Relaxed point defects in BeZnSi2As4 (I-4)

Each is one defect in a periodic cell, named by the atoms that it adds and removes. Nearby atoms may have rearranged, and its site needn't be the most stable one. Unless it was free, the lattice is the bulk crystal's, which may come from another functional.

Au in place of one Be atom (As48AuBe11Si24Zn12, charge +1, atomic moments summing to 1.2 μB), relaxed in r2SCAN:
96
Lattice="-8.1958 -8.1958 -5.4053 8.1958 -8.1958 -5.4053 5.4639 -5.4639 10.8106" pbc="T T T"
Zn 0.029 -13.601 -8.069
As 1.423 -15.042 -6.726
As -1.445 -12.284 -6.69
As 4.006 -12.349 -6.717
Be 2.706 -13.676 -5.417
Si 5.426 -10.985 -5.397
Si -0.003 -10.914 -5.402
Au 8.185 -8.199 -5.318
As -1.363 -14.97 -4.115
As 4.082 -14.953 -4.121
As 1.375 -12.359 -4.121
As 6.841 -12.384 -4.114
As -1.378 -9.484 -4.109
As 4.093 -9.49 -4.13
As -4.094 -6.908 -4.131
As 1.382 -6.91 -4.118
As -6.71 -9.678 -4.041
As 6.707 -6.711 -4.031
Zn 2.717 -16.377 -2.719
Si 0 -13.653 -2.714
Si 5.457 -13.665 -2.706
Zn 8.166 -10.981 -2.664
Zn -2.726 -10.93 -2.711
Zn 2.734 -10.925 -2.715
Si -5.44 -8.211 -2.702
Si 0.001 -8.195 -2.707
Si 5.438 -8.188 -2.699
Zn -2.733 -5.476 -2.725
Zn 2.732 -5.47 -2.716
As 4.155 -17.718 -1.295
As 1.29 -15.028 -1.305
As 6.766 -15.033 -1.3
As -1.294 -12.279 -1.301
As 4.161 -12.281 -1.305
As -4.142 -9.572 -1.292
As 1.298 -9.576 -1.303
As 6.761 -9.562 -1.315
As -1.295 -6.811 -1.313
As 4.143 -6.827 -1.29
As 1.3 -4.132 -1.29
Si 2.652 -19.032 -0.013
Be 5.463 -16.369 -0.015
Si 2.727 -13.66 -0.008
Si 8.201 -13.662 0.002
Si -2.735 -13.645 -0.009
Be -5.46 -10.914 -0.013
Be -0.007 -10.921 -0.01
Be 5.46 -10.929 -0.019
Si -2.725 -8.174 -0.013
Si 2.719 -8.207 0.007
Si 8.197 -8.209 -0.005
Be 0 -5.478 -0.01
Be 5.492 -5.505 -0.013
Si 2.81 -2.822 -0.015
As 6.818 -17.663 1.286
As 1.291 -17.625 1.297
As 4.109 -15.087 1.287
As 9.581 -15.103 1.301
As -4.101 -12.202 1.286
As 1.353 -12.211 1.29
As 6.824 -12.22 1.282
As -1.346 -9.599 1.275
As 4.112 -9.635 1.288
As 9.58 -9.635 1.285
As 1.352 -6.761 1.298
As 4.171 -4.228 1.299
Si 2.73 -16.382 2.687
Si 8.199 -16.391 2.714
Zn 0.018 -13.709 2.676
Zn 5.473 -13.661 2.684
Zn 10.917 -13.597 2.686
Si -2.744 -10.869 2.677
Si 2.738 -10.925 2.704
Si 8.195 -10.922 2.686
Zn 0.004 -8.188 2.704
Zn 5.47 -8.2 2.694
Si 2.745 -5.477 2.694
As -1.322 -12.19 3.999
As 1.443 -15.022 4.11
As 6.896 -15.01 4.103
As 4.03 -12.321 4.089
As 9.484 -12.29 4.108
As 6.895 -9.558 4.098
As 1.464 -9.512 4.1
As 4.045 -6.839 4.107
As 1.455 -4.104 4.117
Be 2.738 -13.66 5.393
Be 8.193 -13.66 5.393
Si 5.472 -10.956 5.378
Si 0.036 -10.874 5.416
Be 2.766 -8.178 5.407
Be 8.163 -8.162 5.385
As 4.091 -9.531 6.665
As 6.816 -6.896 6.694
Si 5.471 -8.253 8.075
As 4.05 -6.94 9.397

Au in place of one Be atom (As48AuBe11Si24Zn12, charge -1), relaxed in r2SCAN:
96
Lattice="-8.1958 -8.1958 -5.4053 8.1958 -8.1958 -5.4053 5.4639 -5.4639 10.8106" pbc="T T T"
Zn 0.017 -13.624 -8.079
As 1.432 -15.046 -6.718
As 3.976 -12.357 -6.708
As -1.436 -12.284 -6.682
Be 2.695 -13.689 -5.411
Si -5.421 -10.962 -5.375
Si 5.42 -10.978 -5.438
Si -0.009 -10.907 -5.397
As -1.363 -14.965 -4.114
As 4.079 -14.958 -4.115
As 1.366 -12.36 -4.114
As 6.838 -12.356 -4.118
As -1.378 -9.475 -4.097
As 4.088 -9.497 -4.129
As -4.093 -6.899 -4.13
As 1.388 -6.899 -4.111
As -6.734 -9.623 -3.996
As 6.734 -6.764 -3.998
Zn 2.741 -16.398 -2.697
Si 0 -13.656 -2.703
Si 5.463 -13.658 -2.724
Zn 8.18 -10.957 -2.663
Zn -2.723 -10.924 -2.692
Zn 2.738 -10.925 -2.713
Si -5.426 -8.221 -2.696
Si 0.005 -8.181 -2.7
Si 5.427 -8.174 -2.701
Zn -2.743 -5.458 -2.729
Zn 2.724 -5.45 -2.69
As 4.16 -17.755 -1.281
As 1.299 -15.031 -1.3
As 6.745 -15.038 -1.305
As -1.288 -12.279 -1.285
As 4.177 -12.282 -1.311
As -4.128 -9.555 -1.267
As 1.303 -9.566 -1.301
As 6.745 -9.559 -1.308
As -1.288 -6.785 -1.311
As 4.139 -6.83 -1.276
As 1.3 -4.093 -1.28
Be -0.027 -16.361 -0.002
Be 5.454 -16.393 -0.005
Si 2.746 -13.654 -0.016
Si 8.184 -13.682 -0.001
Si -2.729 -13.644 0.013
Be -5.446 -10.926 0.004
Be 0.01 -10.915 -0.003
Be 5.466 -10.92 -0.012
Si -2.702 -8.167 -0.002
Si 2.71 -8.188 0.019
Si 8.196 -8.21 -0.009
Be 5.478 -5.489 -0.003
Be 0.006 -5.446 0.001
As 6.816 -17.688 1.28
As 1.306 -17.64 1.3
As 4.105 -15.098 1.291
As 9.56 -15.105 1.285
As -4.093 -12.206 1.311
As 1.377 -12.221 1.276
As 6.819 -12.222 1.289
As -1.34 -9.598 1.283
As 4.114 -9.623 1.29
As 9.579 -9.634 1.291
As 1.347 -6.744 1.312
As 4.16 -4.203 1.305
Si 2.723 -16.384 2.705
Si 8.187 -16.406 2.696
Zn 0.033 -13.673 2.67
Zn 5.47 -13.668 2.686
Zn 10.894 -13.636 2.671
Si -2.705 -10.888 2.691
Si 2.742 -10.92 2.696
Si 8.197 -10.927 2.697
Zn 0.011 -8.192 2.715
Zn 5.468 -8.192 2.701
Si 2.744 -5.46 2.708
As -1.3 -12.192 4
As 1.433 -15.016 4.12
As 6.899 -15.018 4.103
As 4.031 -12.319 4.087
As 9.488 -12.293 4.114
As 6.897 -9.554 4.103
As 1.487 -9.508 4.109
As 4.049 -6.827 4.117
As 1.436 -4.107 4.135
Be 2.732 -13.655 5.399
Be 8.197 -13.662 5.398
Si 5.469 -10.954 5.381
Si 0.04 -10.881 5.378
Si 10.878 -10.891 5.435
Be 2.77 -8.18 5.408
As 4.109 -9.521 6.671
As 6.819 -6.898 6.713
Si 5.439 -8.224 8.099
As 4.026 -6.925 9.405
Au 5.465 -5.464 10.807

Au in place of one Be atom (As48AuBe11Si24Zn12, atomic moments summing to 0.6 μB), relaxed in r2SCAN:
96
Lattice="-8.1958 -8.1958 -5.4053 8.1958 -8.1958 -5.4053 5.4639 -5.4639 10.8106" pbc="T T T"
Zn 0.035 -13.635 -8.098
As 1.433 -15.052 -6.728
As 3.969 -12.366 -6.716
As -1.43 -12.3 -6.702
Be 2.692 -13.693 -5.414
Si -5.389 -10.994 -5.412
Si 5.387 -11.01 -5.409
Si -0.003 -10.917 -5.407
As -1.36 -14.97 -4.122
As 4.074 -14.962 -4.118
As 1.363 -12.369 -4.118
As 6.833 -12.374 -4.115
As -1.376 -9.483 -4.107
As 4.069 -9.505 -4.126
As -4.073 -6.897 -4.131
As 1.383 -6.902 -4.111
As -6.709 -9.641 -4.049
As 6.711 -6.747 -4.038
Zn 2.731 -16.394 -2.703
Si -0.005 -13.659 -2.704
Si 5.455 -13.666 -2.715
Zn 8.175 -10.952 -2.693
Zn -2.716 -10.925 -2.696
Zn 2.724 -10.933 -2.71
Si -5.421 -8.212 -2.713
Si 0.006 -8.192 -2.702
Si 5.425 -8.188 -2.716
Zn -2.732 -5.469 -2.713
Zn 2.731 -5.463 -2.705
As 4.159 -17.736 -1.285
As 1.293 -15.031 -1.299
As 6.756 -15.035 -1.305
As -1.288 -12.277 -1.284
As 4.165 -12.284 -1.311
As -4.135 -9.566 -1.28
As 1.3 -9.571 -1.296
As 6.752 -9.563 -1.325
As -1.285 -6.801 -1.304
As 4.149 -6.828 -1.289
As 1.304 -4.114 -1.287
Be -0.033 -16.353 0.001
Be 5.461 -16.381 -0.006
Si 2.735 -13.655 -0.01
Si 8.192 -13.665 -0.006
Si -2.727 -13.639 0.018
Be -5.45 -10.919 0.004
Be 0.006 -10.916 0.003
Be 5.464 -10.922 -0.025
Si -2.713 -8.173 -0.002
Si 2.719 -8.193 0.008
Si 8.197 -8.213 -0.021
Be 0.007 -5.46 0.002
Be 5.489 -5.495 -0.014
As 6.824 -17.676 1.277
As 1.301 -17.632 1.3
As 4.109 -15.09 1.288
As 9.572 -15.095 1.292
As -4.095 -12.206 1.316
As 1.373 -12.211 1.292
As 6.82 -12.214 1.28
As -1.341 -9.6 1.29
As 4.122 -9.622 1.282
As 9.574 -9.632 1.286
As 1.36 -6.746 1.305
As 4.174 -4.211 1.301
Si 2.735 -16.386 2.693
Si 8.19 -16.396 2.699
Zn 0.032 -13.674 2.686
Zn 5.475 -13.662 2.683
Zn 10.901 -13.623 2.688
Si -2.716 -10.881 2.701
Si 2.753 -10.912 2.698
Si 8.19 -10.919 2.691
Zn 0.017 -8.184 2.709
Zn 5.468 -8.188 2.699
Si 2.752 -5.462 2.704
As -1.28 -12.166 4.039
As 1.452 -15.018 4.111
As 6.898 -15.015 4.1
As 4.042 -12.309 4.089
As 9.474 -12.289 4.109
As 1.501 -9.491 4.105
As 6.896 -9.545 4.104
As 4.055 -6.822 4.122
As 1.447 -4.091 4.116
Be 2.746 -13.654 5.392
Be 8.189 -13.66 5.397
Si 0.075 -10.851 5.399
Si 5.474 -10.943 5.388
Si 10.854 -10.862 5.405
Be 2.779 -8.168 5.415
As 4.1 -9.519 6.683
As 6.82 -6.889 6.727
Si 5.45 -8.23 8.107
As 4.003 -6.958 9.441
Au 5.452 -5.464 10.793
